Relaxed structures: Fm-3m LaSe(100) on R-3m SrSn2As2(0001)

5 cells of LaSe(100) on 6 of SrSn2As2(0001), with [011] along [1-210]; the film is strained by +2.2% and −1.7% in the plane and +0.1% along its normal. The learned potential PET-MAD placed the film on the substrate, for up to three pairs of terminations. DFT then relaxed up to 6 Å on each side of the interface, with the rest of the substrate held and the rest of the film rigid, and the same atoms of each slab alone.

The interface (24 As, 20 La, 20 Se, 24 Sn and 12 Sr atoms), relaxed in r2SCAN+rVV10:
100
Lattice="4.2298 0 0 0 21.9784 0 0 0 40.96" pbc="T T F"
Sn 4.229 2.445 6.527
Sn 2.114 6.108 6.527
Sn 4.229 9.771 6.527
Sn 2.114 13.434 6.527
Sn 4.229 17.097 6.527
Sn 2.114 20.76 6.527
As 0 0.004 7.914
As 2.115 3.667 7.914
As 0 7.331 7.914
As 2.115 10.994 7.914
As 0 14.657 7.914
As 2.115 18.32 7.914
Sr 2.114 1.225 9.844
Sr 4.229 4.888 9.844
Sr 2.114 8.551 9.844
Sr 4.229 12.214 9.844
Sr 2.114 15.877 9.844
Sr 4.229 19.54 9.844
As 0 2.442 11.817
As 2.115 6.105 11.817
As 0 9.768 11.817
As 2.115 13.431 11.817
As 0 17.094 11.817
As 2.115 20.757 11.817
Sn 0 0 13.173
Sn 2.115 3.663 13.173
Sn 0 7.326 13.173
Sn 2.115 10.989 13.173
Sn 0 14.652 13.173
Sn 2.115 18.315 13.173
Sn 2.115 1.221 15.411
Sn 0 4.884 15.411
Sn 2.115 8.547 15.411
Sn 0 12.21 15.411
Sn 2.115 15.873 15.411
Sn 0 19.536 15.411
As 0 2.442 16.767
As 2.115 6.105 16.767
As 0 9.768 16.767
As 2.115 13.431 16.767
As 0 17.094 16.767
As 2.115 20.757 16.767
Sr 2.122 3.633 18.734
Sr 4.196 7.356 18.747
Sr 2.113 10.982 18.682
Sr 4.21 14.67 18.65
Sr 2.124 18.293 18.691
Sr 4.225 21.955 18.772
As 0.005 12.29 20.546
As 2.067 15.815 20.624
As 0.018 4.9 20.713
As 0.018 19.409 20.716
As 2.027 8.643 20.788
As 2.105 1.164 20.863
Sn 2.118 6.16 21.997
Sn 2.122 13.352 21.968
Sn 2.126 20.61 22.012
Sn 4.161 10.071 22.125
Sn 4.166 16.932 22.081
Sn 0.01 2.578 22.161
La 2.403 15.623 25.017
La 2.435 11.188 25.102
Se 0.271 0.179 25.198
La 2.389 2.377 25.151
Se 0.287 13.39 25.24
Se 0.275 4.58 25.264
La 2.4 6.733 25.317
Se 0.311 8.925 25.31
Se 0.291 17.832 25.333
La 2.394 19.985 25.316
Se 2.386 15.573 28.129
Se 2.382 2.387 28.197
Se 2.383 11.181 28.174
La 0.267 0.187 28.294
La 0.269 4.575 28.312
Se 2.385 6.779 28.288
La 0.274 8.983 28.328
La 0.267 13.381 28.301
La 0.272 17.773 28.327
Se 2.383 19.968 28.293
Se 0.265 0.186 31.283
La 2.381 2.384 31.319
Se 0.265 4.582 31.283
La 2.381 6.78 31.319
Se 0.265 8.977 31.283
La 2.381 11.175 31.319
Se 0.265 13.373 31.283
La 2.381 15.571 31.319
Se 0.265 17.769 31.283
La 2.381 19.967 31.319
La 0.265 0.188 34.18
La 0.265 4.584 34.18
La 0.265 8.979 34.18
La 0.265 13.375 34.18
La 0.265 17.771 34.18
Se 2.382 2.385 34.471
Se 2.382 6.781 34.471
Se 2.382 11.176 34.471
Se 2.382 15.572 34.471
Se 2.382 19.968 34.471

The strained slab of Fm-3m LaSe(100) alone (20 La and 20 Se atoms), relaxed in r2SCAN+rVV10:
40
Lattice="4.2298 0 0 0 21.9784 0 0 0 22.4" pbc="T T F"
Se 0.239 0.198 6.5
Se 0.239 4.594 6.501
Se 0.239 8.989 6.5
Se 0.239 13.385 6.501
Se 0.239 17.781 6.501
La 2.355 2.396 6.814
La 2.354 6.791 6.814
La 2.354 11.187 6.815
La 2.355 15.583 6.814
La 2.355 19.978 6.815
La 0.24 0.195 9.646
La 0.24 4.591 9.646
La 0.239 8.986 9.645
La 0.24 13.383 9.646
La 0.24 17.777 9.646
Se 2.354 2.393 9.72
Se 2.354 6.789 9.721
Se 2.354 11.184 9.721
Se 2.354 15.58 9.72
Se 2.354 19.976 9.721
Se 0.241 0.191 12.69
La 2.356 2.389 12.726
Se 0.241 4.587 12.69
La 2.356 6.785 12.726
Se 0.241 8.983 12.69
La 2.356 11.181 12.726
Se 0.241 13.378 12.69
La 2.356 15.576 12.726
Se 0.241 17.774 12.69
La 2.356 19.972 12.726
La 0.24 0.193 15.587
La 0.24 4.589 15.587
La 0.24 8.985 15.587
La 0.24 13.38 15.587
La 0.24 17.776 15.587
Se 2.357 2.39 15.877
Se 2.357 6.786 15.877
Se 2.357 11.181 15.877
Se 2.357 15.577 15.877
Se 2.357 19.973 15.877
